Relaxed structures from a DFT study of the aqueous cleavage of the Si-H bond of Si(GeH3)F2-H (a cluster model of SiGe) by water; 3 further explicit waters

They can include metastable forms and fragments. Learned potentials proposed many of the starting structures.

The reactants' complex (2 F, 1 Ge, 12 H, 4 O and 1 Si atoms, singlet), relaxed in B3LYP-D4 in a continuum of water:
20
pbc="F F F"
F -3.502 -1.051 0.199
Si -2.064 -0.433 -0.297
F -1.065 -1.13 0.778
Ge -2.25 1.923 0.009
H -1.893 -1.047 -1.623
O 1.643 -2.049 -1.108
O 1.66 1.225 1.018
O 0.276 0.342 -1.125
O 2.383 -1.385 1.466
H -2.002 2.64 -1.33
H -1.203 2.391 1.036
H -3.657 2.289 0.521
H 1.113 -1.226 -1.236
H 0.999 -2.773 -1.152
H 1.009 1.489 1.686
H 0.306 0.953 -1.877
H 2.17 -1.72 0.56
H 0.786 0.779 -0.39
H 3.334 -1.536 1.577
H 1.956 0.319 1.286

The products' complex (2 F, 1 Ge, 12 H, 4 O and 1 Si atoms, singlet), relaxed in B3LYP-D4 in a continuum of water:
20
pbc="F F F"
F -1.457 0.227 -3.216
Si -0.968 0.63 -1.727
F -2.374 0.941 -0.987
Ge 0.415 2.561 -1.784
H -0.499 1.474 1.72
O 1.919 -0.701 0.18
O -1.493 -2.142 1.078
O -0.344 -0.698 -1.053
O 0.95 -2.018 2.347
H -0.345 3.704 -2.475
H 1.693 2.229 -2.569
H 0.771 2.959 -0.344
H -0.633 0.727 1.763
H 2.598 -1.246 -0.248
H -1.218 -1.629 0.287
H -2.189 -1.609 1.49
H 1.674 -1.185 1.014
H 0.578 -0.692 -0.615
H 0.024 -2.073 2.004
H 0.897 -1.457 3.136

An intermediate (2 F, 1 Ge, 12 H, 4 O and 1 Si atoms, singlet), relaxed in B3LYP-D4 in a continuum of water:
20
pbc="F F F"
F 3.051 -0.281 -0.415
Si 1.807 -0.33 0.807
F 0.556 -0.338 2.06
Ge 0.686 -2.074 -0.403
H 2.827 -0.552 1.861
O -1.535 0.538 -2.332
O 1.356 1.282 0.447
O -1.114 1.75 -0.094
O -2.04 0.234 1.741
H -0.7 -2.48 0.155
H 1.526 -3.374 -0.48
H 0.453 -1.658 -1.882
H -0.929 -0.222 -2.379
H -1.324 1.079 -3.111
H 1.916 1.683 -0.237
H -1.287 1.294 -0.993
H -1.136 -0.064 1.997
H -1.599 1.199 0.627
H -0.117 1.621 0.112
H -2.396 0.693 2.518

An intermediate (2 F, 1 Ge, 12 H, 4 O and 1 Si atoms, singlet), relaxed in B3LYP-D4 in a continuum of water:
20
pbc="F F F"
F -0.595 2.077 3.226
Si -0.7 1.534 1.626
F -2.295 1.161 1.763
Ge 0.824 -0.296 1.863
H -0.362 2.843 1.037
O -0.979 1.023 -0.316
O 0.985 -1.425 -2.288
O 1.123 1.282 -1.917
O -1.429 -1.592 -0.857
H 1.945 -0.223 0.806
H 1.486 -0.334 3.258
H 0.093 -1.642 1.656
H -0.184 1.202 -0.904
H -1.235 0.081 -0.502
H 0.152 -1.584 -1.791
H 1.662 -1.924 -1.806
H 1.2 0.308 -2.085
H 1.919 1.516 -1.415
H -2.237 -1.887 -1.307
H -1.374 -2.121 -0.044
